Relaxed structures: P63/mcm Ti5Si3(0001) on Fm-3m Au(111)

1 cell of Ti5Si3(0001) on 7 of Au(111), with [2-1-10] along [2-31]; the film is strained by +3.4% and +3.4% in the plane and −1.2% along its normal. The learned potential PET-MAD placed the film on the substrate, for up to three pairs of terminations. DFT then relaxed up to 6 Å on each side of the interface, with the rest of the substrate held and the rest of the film rigid, and the same atoms of each slab alone.

The interface (35 Au, 15 Si and 25 Ti atoms), relaxed in r2SCAN+rVV10:
75
Lattice="-1.4537 7.5535 0 -5.8147 -5.0357 0 0 0 35.84" pbc="T T F"
Au -5.813 -3.36 6.63
Au -4.359 -0.842 6.63
Au -1.452 -0.842 6.63
Au -5.813 1.676 6.63
Au -2.906 1.676 6.63
Au -4.359 4.194 6.63
Au -1.452 4.194 6.63
Au -4.361 -2.522 9.058
Au -5.814 -0.004 9.058
Au -2.907 -0.004 9.058
Au -4.361 2.514 9.058
Au -1.454 2.514 9.058
Au -2.907 5.032 9.058
Au -1.453 7.55 9.058
Au -5.815 -1.679 11.429
Au -2.907 -1.679 11.429
Au -4.361 0.839 11.429
Au -1.454 0.839 11.429
Au -5.815 3.357 11.429
Au -2.907 3.357 11.429
Au -1.454 5.875 11.429
Au -1.844 -0.992 13.739
Au -5.478 1.409 13.732
Au -5.701 -2.839 13.777
Au -2.682 1.725 13.927
Au -4.412 3.999 13.92
Au -1.596 4.363 14
Au -4.311 -0.766 14.926
Au -5.801 -4.987 15.281
Au -4.294 -3.073 16.448
Au -6.299 0.355 16.486
Au -2.361 0.398 16.485
Au -4.191 2.32 17.192
Au -1.211 2.822 17.174
Au -3.164 5.134 17.173
Ti -4.315 -0.797 17.832
Ti -5.773 -4.967 17.896
Si -5.785 -2.624 19.316
Si -1.985 -1.128 19.308
Si -5.183 1.41 19.306
Ti -2.488 1.457 19.284
Ti -4.747 4.079 19.287
Ti -1.355 4.716 19.286
Ti -4.316 -0.779 20.431
Ti -5.77 -4.978 20.453
Si -4.282 -3.139 21.745
Si -6.376 0.369 21.744
Si -2.291 0.429 21.743
Ti -4.302 2.173 21.744
Ti -1.067 2.793 21.747
Ti -3.221 5.283 21.744
Ti -5.77 -4.976 23
Ti -4.316 -0.78 22.997
Si -5.839 -2.603 24.255
Si -1.977 -1.187 24.255
Si -5.134 1.448 24.255
Ti -2.494 1.514 24.255
Ti -4.696 4.047 24.256
Ti -1.4 4.688 24.256
Ti -5.77 -4.975 25.528
Ti -4.316 -0.781 25.529
Ti -4.299 2.173 26.727
Ti -1.068 2.794 26.727
Ti -3.22 5.285 26.727
Si -4.278 -3.142 26.774
Si -6.381 0.369 26.77
Si -2.29 0.433 26.771
Ti -5.77 -4.976 28.202
Ti -4.315 -0.778 28.204
Ti -2.511 1.599 29.097
Ti -4.611 4.024 29.099
Ti -1.459 4.634 29.099
Si -5.868 -2.59 29.197
Si -1.97 -1.22 29.2
Si -5.107 1.473 29.199

The strained slab of P63/mcm Ti5Si3(0001) alone (15 Si and 25 Ti atoms), relaxed in r2SCAN+rVV10:
40
Lattice="-1.4537 7.5535 0 -5.8147 -5.0357 0 0 0 25.6" pbc="T T F"
Ti -5.77 -4.983 7.196
Ti -4.315 -0.785 7.196
Si -5.87 -2.597 8.266
Si -1.97 -1.224 8.267
Si -5.109 1.465 8.267
Ti -2.473 1.394 8.565
Ti -4.805 4.084 8.566
Ti -1.309 4.755 8.565
Ti -5.77 -4.981 9.618
Ti -4.317 -0.787 9.618
Ti -4.338 2.134 10.877
Ti -1.019 2.771 10.875
Ti -3.232 5.325 10.877
Si -4.252 -3.158 10.975
Si -6.403 0.345 10.974
Si -2.295 0.455 10.974
Ti -5.771 -4.983 12.171
Ti -4.317 -0.786 12.171
Si -5.84 -2.608 13.444
Si -1.978 -1.193 13.445
Si -5.135 1.443 13.445
Ti -2.495 1.508 13.445
Ti -4.696 4.041 13.446
Ti -1.4 4.682 13.445
Ti -5.77 -4.98 14.718
Ti -4.317 -0.787 14.719
Ti -4.3 2.168 15.916
Ti -1.069 2.789 15.917
Ti -3.221 5.279 15.917
Si -4.279 -3.148 15.963
Si -6.381 0.363 15.96
Si -2.29 0.427 15.961
Ti -5.771 -4.981 17.392
Ti -4.316 -0.784 17.393
Ti -2.511 1.594 18.287
Ti -4.611 4.018 18.289
Ti -1.459 4.628 18.289
Si -5.869 -2.596 18.386
Si -1.97 -1.225 18.389
Si -5.107 1.468 18.389

The interface (35 Au, 15 Si and 25 Ti atoms), relaxed in r2SCAN+rVV10:
75
Lattice="-1.4537 7.5535 0 -5.8147 -5.0357 0 0 0 38.4" pbc="T T F"
Au -5.813 -3.36 7.574
Au -4.359 -0.842 7.574
Au -1.452 -0.842 7.574
Au -5.813 1.676 7.574
Au -2.906 1.676 7.574
Au -4.359 4.194 7.574
Au -1.452 4.194 7.574
Au -4.361 -2.522 10.002
Au -5.814 -0.004 10.002
Au -2.907 -0.004 10.002
Au -4.361 2.514 10.002
Au -1.454 2.514 10.002
Au -2.907 5.032 10.002
Au -1.453 7.55 10.002
Au -5.815 -1.679 12.373
Au -2.907 -1.679 12.373
Au -4.361 0.839 12.373
Au -1.454 0.839 12.373
Au -5.815 3.357 12.373
Au -2.907 3.357 12.373
Au -1.454 5.875 12.373
Au -5.785 -3.454 14.736
Au -1.55 -0.819 14.737
Au -4.318 -0.678 14.716
Au -5.96 1.639 14.708
Au -2.827 1.76 14.735
Au -1.325 4.096 14.708
Au -4.363 4.191 15.139
Au -4.859 -2.103 16.935
Au -4.474 1.853 16.933
Au -2.306 5.236 16.93
Au -5.67 -4.716 17.498
Au -2.683 -0.307 17.516
Au -1.813 2.446 17.504
Ti -4.367 4.176 18.214
Au -5.83 -0.011 18.383
Ti -5.754 -2.91 19.679
Si -3.738 -1.171 19.66
Ti -3.343 1.48 19.678
Si -5.862 2.358 19.658
Si -2.04 3.787 19.657
Ti -2.535 6.407 19.685
Ti -4.361 4.176 20.791
Ti -5.817 -0.023 20.945
Ti -2.918 -0.431 22.118
Ti -6.916 2.693 22.117
Ti -1.803 2.705 22.118
Si -4.977 -2.248 22.152
Si -4.309 1.817 22.15
Si -2.349 5.399 22.153
Ti -5.816 -0.023 23.421
Ti -4.363 4.173 23.381
Ti -5.807 -2.948 24.66
Si -3.727 -1.152 24.66
Ti -3.288 1.447 24.661
Si -5.886 2.351 24.659
Si -2.024 3.766 24.66
Ti -2.541 6.467 24.66
Ti -5.818 -0.022 25.919
Ti -4.363 4.172 25.932
Si -5.006 -2.222 27.151
Ti -2.908 -0.449 27.176
Si -4.317 1.778 27.154
Ti -6.9 2.708 27.174
Ti -1.825 2.708 27.174
Si -2.312 5.41 27.153
Ti -4.362 4.175 28.433
Ti -5.818 -0.022 28.612
Ti -5.818 -2.984 29.505
Ti -3.248 1.459 29.505
Ti -2.567 6.508 29.502
Si -3.707 -1.176 29.718
Si -5.868 2.383 29.715
Si -2.057 3.766 29.718
Ti -4.366 4.179 30.842

The strained slab of P63/mcm Ti5Si3(0001) alone (15 Si and 25 Ti atoms), relaxed in r2SCAN+rVV10:
40
Lattice="-1.4537 7.5535 0 -5.8147 -5.0357 0 0 0 25.6" pbc="T T F"
Ti -4.364 4.171 6.599
Si -3.687 -1.148 7.688
Si -5.914 2.382 7.689
Si -2.042 3.725 7.692
Ti -5.749 -2.926 7.94
Ti -3.342 1.485 7.94
Ti -2.551 6.4 7.939
Ti -5.818 -0.025 8.833
Ti -4.366 4.17 9.01
Ti -2.921 -0.457 10.248
Ti -6.895 2.699 10.249
Si -4.995 -2.221 10.314
Si -4.328 1.785 10.313
Ti -1.826 2.714 10.25
Si -2.318 5.394 10.313
Ti -5.819 -0.025 11.529
Ti -4.365 4.17 11.524
Ti -5.81 -2.95 12.801
Si -3.729 -1.154 12.8
Ti -3.291 1.444 12.801
Si -5.888 2.348 12.8
Si -2.026 3.764 12.8
Ti -2.543 6.465 12.8
Ti -5.82 -0.024 14.059
Ti -4.366 4.17 14.072
Si -5.008 -2.224 15.291
Ti -2.91 -0.452 15.316
Si -4.319 1.775 15.294
Ti -6.902 2.706 15.314
Ti -1.827 2.705 15.315
Si -2.314 5.408 15.294
Ti -4.364 4.172 16.574
Ti -5.82 -0.024 16.752
Ti -5.82 -2.987 17.645
Ti -3.25 1.456 17.645
Ti -2.569 6.505 17.642
Si -3.709 -1.178 17.858
Si -5.87 2.38 17.855
Si -2.059 3.763 17.858
Ti -4.368 4.176 18.982

The interface (35 Au, 15 Si and 25 Ti atoms), relaxed in r2SCAN+rVV10:
75
Lattice="-1.4537 7.5535 0 -5.8147 -5.0357 0 0 0 35.84" pbc="T T F"
Au -5.813 -3.36 6.509
Au -4.359 -0.842 6.509
Au -1.452 -0.842 6.509
Au -5.813 1.676 6.509
Au -2.906 1.676 6.509
Au -4.359 4.194 6.509
Au -1.452 4.194 6.509
Au -4.361 -2.522 8.937
Au -5.814 -0.004 8.937
Au -2.907 -0.004 8.937
Au -4.361 2.514 8.937
Au -1.454 2.514 8.937
Au -2.907 5.032 8.937
Au -1.453 7.55 8.937
Au -5.815 -1.679 11.308
Au -2.907 -1.679 11.308
Au -4.361 0.839 11.308
Au -1.454 0.839 11.308
Au -5.815 3.357 11.308
Au -2.907 3.357 11.308
Au -1.454 5.875 11.308
Au -2.935 1.68 13.632
Au -4.336 4.221 13.631
Au -1.433 4.168 13.629
Au -5.784 -3.393 13.735
Au -4.357 -0.839 13.65
Au -1.429 -0.799 13.725
Au -5.85 1.677 13.741
Au -1.494 2.451 15.997
Au -4.38 2.583 16.003
Au -2.824 5.037 15.988
Au -4.27 -2.478 16.055
Au -5.811 -0.109 16.056
Au -2.99 0.042 16.058
Au -7.262 2.516 16.551
Si -2.033 1.109 18.158
Si -5.277 3.712 18.156
Si -1.401 5.215 18.158
Ti -5.837 -2.117 18.256
Ti -2.515 -1.499 18.256
Ti -4.716 1.065 18.258
Ti -2.906 3.344 19.15
Ti -7.265 2.505 19.33
Ti -4.004 -2.74 20.615
Ti -6.171 -0.212 20.615
Ti -2.899 0.398 20.615
Si -4.92 2.137 20.643
Si -0.851 2.201 20.642
Si -2.942 5.696 20.644
Ti -7.264 2.505 21.889
Ti -2.902 3.345 21.858
Ti -5.825 -2.118 23.147
Ti -2.527 -1.489 23.147
Ti -4.72 1.052 23.148
Si -2.085 1.115 23.147
Si -5.243 3.752 23.146
Si -1.381 5.167 23.147
Ti -7.264 2.505 24.416
Ti -2.905 3.345 24.415
Si -4.926 2.1 25.625
Si -0.817 2.213 25.624
Si -2.967 5.717 25.625
Ti -3.991 -2.752 25.671
Ti -6.184 -0.221 25.672
Ti -2.898 0.412 25.672
Ti -7.265 2.505 26.968
Ti -2.906 3.344 26.967
Ti -5.825 -2.122 28.012
Ti -2.534 -1.488 28.012
Ti -4.728 1.05 28.012
Si -2.086 1.116 28.256
Si -5.244 3.744 28.256
Si -1.392 5.17 28.256
Ti -2.907 3.345 29.38
Ti -1.455 7.544 29.379

The strained slab of P63/mcm Ti5Si3(0001) alone (15 Si and 25 Ti atoms), relaxed in r2SCAN+rVV10:
40
Lattice="-1.4537 7.5535 0 -5.8147 -5.0357 0 0 0 25.6" pbc="T T F"
Si -2.138 1.07 7.137
Si -5.259 3.808 7.138
Si -1.324 5.142 7.136
Ti -5.867 -2.16 7.279
Ti -2.48 -1.507 7.279
Ti -4.737 1.1 7.279
Ti -2.907 3.342 8.193
Ti -1.455 7.535 8.193
Ti -4 -2.732 9.647
Ti -6.169 -0.23 9.647
Ti -2.917 0.395 9.647
Si -4.939 2.143 9.64
Si -0.855 2.181 9.639
Si -2.932 5.699 9.639
Ti -2.908 3.341 10.878
Ti -1.455 7.536 10.878
Ti -5.83 -2.122 12.156
Ti -2.532 -1.492 12.156
Ti -4.725 1.048 12.157
Si -2.09 1.111 12.156
Si -5.248 3.748 12.155
Si -1.387 5.164 12.156
Ti -2.91 3.341 13.424
Ti -1.454 7.537 13.425
Si -4.931 2.096 14.634
Si -0.822 2.209 14.633
Si -2.972 5.714 14.634
Ti -3.996 -2.755 14.68
Ti -6.189 -0.224 14.681
Ti -2.903 0.408 14.681
Ti -2.911 3.34 15.976
Ti -1.455 7.537 15.977
Ti -5.83 -2.126 17.021
Ti -2.539 -1.492 17.021
Ti -4.733 1.047 17.021
Si -2.091 1.112 17.265
Si -5.249 3.74 17.265
Si -1.397 5.166 17.265
Ti -2.912 3.341 18.389
Ti -1.46 7.541 18.388
